Relaxed structures from a DFT study of SiH3 adsorbed on Co/Si-terminated CoSi(100)

They can include metastable forms and reference structures, such as a clean host or a free molecule. Learned potentials proposed many of the starting structures, and made any amorphous part.

A slab (Co48H3Si49), relaxed in rev-vdW-DF2 with the first 48 atoms held:
100
Lattice="12.4992 0 0 -3.1248 9.3744 0 0 0 22.5" pbc="T T F"
Co 0 2.219 6
Co 6.25 2.219 6
Co 3.125 5.344 6
Co 9.374 5.344 6
Co 0 8.469 6
Co 6.25 8.469 6
Si 0.983 0 6.055
Si 7.232 0 6.055
Si 4.107 3.125 6.055
Si 10.357 3.125 6.055
Si 0.983 6.25 6.055
Si 7.232 6.25 6.055
Si 4.687 0.58 6.874
Si 10.937 0.58 6.874
Co 2.468 1.562 6.929
Co 8.718 1.562 6.929
Si 1.562 3.704 6.874
Si 7.812 3.704 6.874
Co -0.657 4.687 6.929
Co 5.593 4.687 6.929
Si -1.562 6.829 6.874
Si 4.687 6.829 6.874
Co 2.468 7.812 6.929
Co 8.718 7.812 6.929
Co 4.687 2.468 8.21
Co 10.937 2.468 8.21
Co 1.562 5.593 8.21
Co 7.812 5.593 8.21
Co -1.562 8.718 8.21
Co 4.687 8.718 8.21
Si 0.58 1.562 8.264
Si 6.829 1.562 8.264
Si 3.704 4.687 8.264
Si 9.954 4.687 8.264
Si 0.58 7.812 8.264
Si 6.829 7.812 8.264
Co 5.344 0 9.139
Co 11.594 0 9.139
Si 3.125 0.983 9.084
Si 9.374 0.983 9.084
Co 2.219 3.125 9.139
Co 8.469 3.125 9.139
Si 0 4.107 9.084
Si 6.25 4.107 9.084
Co -0.906 6.25 9.139
Co 5.344 6.25 9.139
Si 3.125 7.232 9.084
Si 9.374 7.232 9.084
Co 0.018 2.227 10.43
Co 6.263 2.22 10.424
Co 3.125 5.338 10.441
Co 9.384 5.34 10.421
Co 0.009 8.461 10.421
Co 6.26 8.461 10.423
Si 0.982 0.004 10.479
Si 4.11 3.128 10.497
Si 10.356 3.128 10.493
Si 0.983 6.241 10.509
Si 7.235 6.243 10.495
Si 4.107 9.373 10.492
Si 4.698 0.586 11.286
Si 10.941 0.558 11.302
Co 2.486 1.538 11.298
Co 8.731 1.533 11.31
Si 1.581 3.709 11.306
Si 7.826 3.695 11.304
Co -0.643 4.682 11.333
Co 5.621 4.661 11.313
Si -1.554 6.812 11.312
Si 4.698 6.816 11.302
Co 2.487 7.778 11.32
Co 8.735 7.78 11.307
Co 4.737 2.494 12.618
Co 10.967 2.462 12.596
Co 7.883 5.617 12.623
Co -1.537 8.734 12.589
Co 4.739 8.738 12.607
Co 1.637 5.633 12.724
Si 0.575 7.857 12.739
Si 0.618 1.516 12.84
Si 6.862 7.797 12.837
Si 6.865 1.55 12.859
Si 3.758 4.658 12.858
Si 10 4.67 12.871
Co 2.2 3.073 13.404
Co 8.474 3.074 13.401
Si 0.062 3.969 13.413
Co 5.357 6.194 13.401
Co 2.205 9.338 13.376
Co 8.466 9.306 13.418
Si 9.465 0.934 13.477
Si 3.215 0.951 13.46
Si 6.362 4.072 13.477
Co -0.839 6.165 13.509
Si 3.25 7.196 13.475
Si 9.481 7.192 13.467
Si 0.927 6.112 14.938
H -0.797 6.312 15.082
H 1.321 7.406 15.607
H 1.225 5.042 15.945

A slab (Co48H3Si49), relaxed in rev-vdW-DF2 with the first 48 atoms held:
100
Lattice="12.4992 0 0 -3.1248 9.3744 0 0 0 22.5" pbc="T T F"
Co 0 2.219 6
Co 6.25 2.219 6
Co 3.125 5.344 6
Co 9.374 5.344 6
Co 0 8.469 6
Co 6.25 8.469 6
Si 0.983 0 6.055
Si 7.232 0 6.055
Si 4.107 3.125 6.055
Si 10.357 3.125 6.055
Si 0.983 6.25 6.055
Si 7.232 6.25 6.055
Si 4.687 0.58 6.874
Si 10.937 0.58 6.874
Co 2.468 1.562 6.929
Co 8.718 1.562 6.929
Si 1.562 3.704 6.874
Si 7.812 3.704 6.874
Co -0.657 4.687 6.929
Co 5.593 4.687 6.929
Si -1.562 6.829 6.874
Si 4.687 6.829 6.874
Co 2.468 7.812 6.929
Co 8.718 7.812 6.929
Co 4.687 2.468 8.21
Co 10.937 2.468 8.21
Co 1.562 5.593 8.21
Co 7.812 5.593 8.21
Co -1.562 8.718 8.21
Co 4.687 8.718 8.21
Si 0.58 1.562 8.264
Si 6.829 1.562 8.264
Si 3.704 4.687 8.264
Si 9.954 4.687 8.264
Si 0.58 7.812 8.264
Si 6.829 7.812 8.264
Co 5.344 0 9.139
Co 11.594 0 9.139
Si 3.125 0.983 9.084
Si 9.374 0.983 9.084
Co 2.219 3.125 9.139
Co 8.469 3.125 9.139
Si 0 4.107 9.084
Si 6.25 4.107 9.084
Co -0.906 6.25 9.139
Co 5.344 6.25 9.139
Si 3.125 7.232 9.084
Si 9.374 7.232 9.084
Co 0.013 2.239 10.431
Co 6.262 2.202 10.434
Co 3.141 5.337 10.441
Co 9.384 5.337 10.422
Co -0.01 8.468 10.382
Co 6.263 8.46 10.427
Si 0.967 0.023 10.466
Si 4.113 3.113 10.503
Si 10.356 3.137 10.511
Si 0.995 6.227 10.484
Si 7.24 6.237 10.502
Si 4.11 9.371 10.5
Si 4.705 0.566 11.312
Si 10.937 0.572 11.306
Co 8.729 1.524 11.325
Co 2.478 1.555 11.289
Si 1.569 3.707 11.324
Si 7.829 3.676 11.311
Co 5.63 4.637 11.314
Si -1.581 6.81 11.309
Si 4.726 6.814 11.286
Co 2.5 7.791 11.32
Co 8.732 7.784 11.314
Co -0.646 4.698 11.36
Si 0.506 7.872 12.525
Co 4.72 2.417 12.639
Co 10.978 2.487 12.619
Co 7.901 5.598 12.624
Co 4.723 8.729 12.632
Co -1.568 8.769 12.563
Co 1.657 5.643 12.664
Si 6.818 1.459 12.904
Si 0.605 1.568 12.856
Si 3.78 4.624 12.854
Si 10.027 4.682 12.937
Si 6.875 7.795 12.854
Co 8.458 3.05 13.406
Co 2.199 3.099 13.432
Co 5.405 6.161 13.373
Si 3.341 7.095 13.446
Co 8.465 9.32 13.413
Si 9.472 0.933 13.483
Si 3.125 0.96 13.468
Si 6.366 4.03 13.47
Si 0.09 4.074 13.51
Co -0.787 6.276 13.54
Si 9.49 7.21 13.486
Co 2.054 9.072 13.625
Si 1.145 6.855 14.702
H -0.57 6.774 15.046
H 1.379 8.526 15.034
H 1.642 6.314 16.002

A slab (Co48H3Si49), relaxed in rev-vdW-DF2 with the first 48 atoms held:
100
Lattice="12.4992 0 0 -3.1248 9.3744 0 0 0 22.5" pbc="T T F"
Co 0 2.219 6
Co 6.25 2.219 6
Co 3.125 5.344 6
Co 9.374 5.344 6
Co 0 8.469 6
Co 6.25 8.469 6
Si 0.983 0 6.055
Si 7.232 0 6.055
Si 4.107 3.125 6.055
Si 10.357 3.125 6.055
Si 0.983 6.25 6.055
Si 7.232 6.25 6.055
Si 4.687 0.58 6.874
Si 10.937 0.58 6.874
Co 2.468 1.562 6.929
Co 8.718 1.562 6.929
Si 1.562 3.704 6.874
Si 7.812 3.704 6.874
Co -0.657 4.687 6.929
Co 5.593 4.687 6.929
Si -1.562 6.829 6.874
Si 4.687 6.829 6.874
Co 2.468 7.812 6.929
Co 8.718 7.812 6.929
Co 4.687 2.468 8.21
Co 10.937 2.468 8.21
Co 1.562 5.593 8.21
Co 7.812 5.593 8.21
Co -1.562 8.718 8.21
Co 4.687 8.718 8.21
Si 0.58 1.562 8.264
Si 6.829 1.562 8.264
Si 3.704 4.687 8.264
Si 9.954 4.687 8.264
Si 0.58 7.812 8.264
Si 6.829 7.812 8.264
Co 5.344 0 9.139
Co 11.594 0 9.139
Si 3.125 0.983 9.084
Si 9.374 0.983 9.084
Co 2.219 3.125 9.139
Co 8.469 3.125 9.139
Si 0 4.107 9.084
Si 6.25 4.107 9.084
Co -0.906 6.25 9.139
Co 5.344 6.25 9.139
Si 3.125 7.232 9.084
Si 9.374 7.232 9.084
Co 0.016 2.216 10.43
Co 6.246 2.213 10.44
Co 9.383 5.341 10.421
Co 3.135 5.352 10.44
Co 0.012 8.467 10.422
Co 6.263 8.459 10.419
Si 4.106 3.128 10.506
Si 10.361 3.127 10.486
Si 7.229 6.248 10.492
Si 0.986 6.259 10.506
Si -2.144 9.371 10.485
Si 4.112 9.37 10.484
Si 4.696 0.593 11.296
Si 10.943 0.564 11.301
Co 8.751 1.534 11.289
Co 2.492 1.55 11.289
Si 1.566 3.704 11.308
Si 7.818 3.7 11.294
Co 5.601 4.647 11.334
Co -0.637 4.661 11.307
Si -1.556 6.81 11.3
Si 4.696 6.815 11.307
Co 8.733 7.784 11.312
Co 2.465 7.829 11.359
Co 10.976 2.49 12.602
Co 1.611 5.615 12.634
Co 7.857 5.616 12.605
Co -1.536 8.719 12.599
Co 4.741 8.729 12.598
Si 6.91 1.516 12.769
Si 0.586 1.554 12.828
Co 4.742 2.448 12.753
Si 9.983 4.673 12.843
Si 6.86 7.796 12.845
Si 3.735 4.67 12.867
Si 0.613 7.779 12.871
Si 3.098 0.886 13.38
Co 2.202 3.058 13.414
Co 8.464 3.072 13.384
Co -0.915 6.194 13.406
Co 5.336 6.205 13.412
Co 8.46 9.321 13.405
Si 9.47 0.948 13.474
Si 0.089 4.071 13.472
Si 6.36 4.084 13.484
Si 3.226 7.204 13.495
Si 9.463 7.184 13.479
Co 2.216 9.34 13.52
Si 5.108 1.703 14.972
H 2.312 9.371 15.096
H 6.304 2.225 15.72
H 3.969 1.802 15.945

A slab (Co48H3Si49), relaxed in rev-vdW-DF2 with the first 48 atoms held:
100
Lattice="12.4992 0 0 -3.1248 9.3744 0 0 0 22.5" pbc="T T F"
Co 0 2.219 6
Co 6.25 2.219 6
Co 3.125 5.344 6
Co 9.374 5.344 6
Co 0 8.469 6
Co 6.25 8.469 6
Si 0.983 0 6.055
Si 7.232 0 6.055
Si 4.107 3.125 6.055
Si 10.357 3.125 6.055
Si 0.983 6.25 6.055
Si 7.232 6.25 6.055
Si 4.687 0.58 6.874
Si 10.937 0.58 6.874
Co 2.468 1.562 6.929
Co 8.718 1.562 6.929
Si 1.562 3.704 6.874
Si 7.812 3.704 6.874
Co -0.657 4.687 6.929
Co 5.593 4.687 6.929
Si -1.562 6.829 6.874
Si 4.687 6.829 6.874
Co 2.468 7.812 6.929
Co 8.718 7.812 6.929
Co 4.687 2.468 8.21
Co 10.937 2.468 8.21
Co 1.562 5.593 8.21
Co 7.812 5.593 8.21
Co -1.562 8.718 8.21
Co 4.687 8.718 8.21
Si 0.58 1.562 8.264
Si 6.829 1.562 8.264
Si 3.704 4.687 8.264
Si 9.954 4.687 8.264
Si 0.58 7.812 8.264
Si 6.829 7.812 8.264
Co 5.344 0 9.139
Co 11.594 0 9.139
Si 3.125 0.983 9.084
Si 9.374 0.983 9.084
Co 2.219 3.125 9.139
Co 8.469 3.125 9.139
Si 0 4.107 9.084
Si 6.25 4.107 9.084
Co -0.906 6.25 9.139
Co 5.344 6.25 9.139
Si 3.125 7.232 9.084
Si 9.374 7.232 9.084
Co 0.014 2.218 10.425
Co 6.263 2.215 10.419
Co 3.14 5.341 10.423
Co 9.383 5.338 10.425
Co 0.015 8.484 10.43
Co 6.265 8.468 10.425
Si 0.985 0.009 10.502
Si 4.105 3.123 10.495
Si 10.357 3.121 10.492
Si 7.233 6.247 10.494
Si 0.985 6.25 10.48
Si 4.111 9.373 10.491
Si 4.706 0.566 11.304
Si 10.946 0.573 11.302
Co 8.735 1.536 11.313
Si 1.577 3.699 11.315
Si 7.815 3.691 11.304
Co -0.648 4.667 11.3
Co 5.61 4.659 11.307
Si -1.56 6.818 11.299
Si 4.7 6.816 11.3
Co 2.488 7.781 11.308
Co 8.733 7.787 11.309
Co 2.474 1.554 11.387
Co 4.717 2.466 12.593
Co 10.988 2.497 12.616
Co 1.601 5.619 12.59
Co 7.852 5.608 12.613
Co -1.515 8.715 12.605
Co 4.744 8.735 12.605
Si 0.609 1.548 12.847
Si 6.851 1.546 12.846
Si 3.731 4.663 12.845
Si 9.974 4.671 12.838
Si 0.611 7.781 12.838
Si 6.865 7.792 12.845
Co 8.457 3.069 13.41
Si 0.075 4.091 13.446
Co -0.916 6.191 13.412
Co 5.339 6.193 13.403
Co 2.253 9.29 13.394
Co 8.463 9.327 13.403
Si 3.25 0.854 13.54
Si 9.477 0.945 13.469
Co 2.204 3.108 13.524
Si 6.33 4.055 13.468
Si 3.234 7.174 13.462
Si 9.464 7.195 13.471
H 2.248 3.513 15.071
Si 2.672 1.96 15.506
H 1.542 1.461 16.347
H 3.859 2.256 16.363

A slab (Co48H3Si49), relaxed in rev-vdW-DF2 with the first 48 atoms held:
100
Lattice="12.4992 0 0 -3.1248 9.3744 0 0 0 22.5" pbc="T T F"
Co 0 2.219 6
Co 6.25 2.219 6
Co 3.125 5.344 6
Co 9.374 5.344 6
Co 0 8.469 6
Co 6.25 8.469 6
Si 0.983 0 6.055
Si 7.232 0 6.055
Si 4.107 3.125 6.055
Si 10.357 3.125 6.055
Si 0.983 6.25 6.055
Si 7.232 6.25 6.055
Si 4.687 0.58 6.874
Si 10.937 0.58 6.874
Co 2.468 1.562 6.929
Co 8.718 1.562 6.929
Si 1.562 3.704 6.874
Si 7.812 3.704 6.874
Co -0.657 4.687 6.929
Co 5.593 4.687 6.929
Si -1.562 6.829 6.874
Si 4.687 6.829 6.874
Co 2.468 7.812 6.929
Co 8.718 7.812 6.929
Co 4.687 2.468 8.21
Co 10.937 2.468 8.21
Co 1.562 5.593 8.21
Co 7.812 5.593 8.21
Co -1.562 8.718 8.21
Co 4.687 8.718 8.21
Si 0.58 1.562 8.264
Si 6.829 1.562 8.264
Si 3.704 4.687 8.264
Si 9.954 4.687 8.264
Si 0.58 7.812 8.264
Si 6.829 7.812 8.264
Co 5.344 0 9.139
Co 11.594 0 9.139
Si 3.125 0.983 9.084
Si 9.374 0.983 9.084
Co 2.219 3.125 9.139
Co 8.469 3.125 9.139
Si 0 4.107 9.084
Si 6.25 4.107 9.084
Co -0.906 6.25 9.139
Co 5.344 6.25 9.139
Si 3.125 7.232 9.084
Si 9.374 7.232 9.084
Co 0.013 2.222 10.417
Co 6.268 2.215 10.421
Co 3.138 5.338 10.42
Co 9.386 5.342 10.426
Co 0.013 8.474 10.428
Co 6.26 8.465 10.424
Si 0.985 0.007 10.495
Si 4.109 3.128 10.486
Si 10.358 3.125 10.495
Si 0.984 6.242 10.489
Si 7.232 6.249 10.492
Si 4.111 9.37 10.492
Si 4.707 0.563 11.298
Si 10.942 0.571 11.298
Co 8.739 1.538 11.31
Co 2.477 1.556 11.343
Si 1.568 3.681 11.337
Si 7.817 3.696 11.302
Co -0.648 4.663 11.326
Co 5.609 4.661 11.306
Si -1.559 6.834 11.297
Si 4.69 6.815 11.303
Co 2.486 7.78 11.305
Co 8.73 7.792 11.306
Co 4.752 2.48 12.585
Co 10.988 2.482 12.608
Co 1.587 5.579 12.591
Co 7.85 5.618 12.609
Co 4.729 8.731 12.611
Co -1.516 8.756 12.615
Si 0.605 1.549 12.846
Si 6.867 1.541 12.841
Si 3.725 4.649 12.844
Si 9.967 4.68 12.836
Si 0.62 7.781 12.845
Si 6.852 7.792 12.847
Co 8.461 3.074 13.406
Co -0.942 6.242 13.388
Co 5.326 6.191 13.405
Co 2.231 9.309 13.4
Co 8.457 9.325 13.404
Si 3.262 0.905 13.466
Si 9.469 0.946 13.468
Co 2.296 2.981 13.52
Si 6.342 4.07 13.467
Si 3.206 7.165 13.466
Si 9.459 7.212 13.46
Si -0.019 4.119 13.553
H 2.678 2.989 15.057
Si 1.153 3.545 15.469
H 0.582 2.454 16.315
H 1.552 4.715 16.306
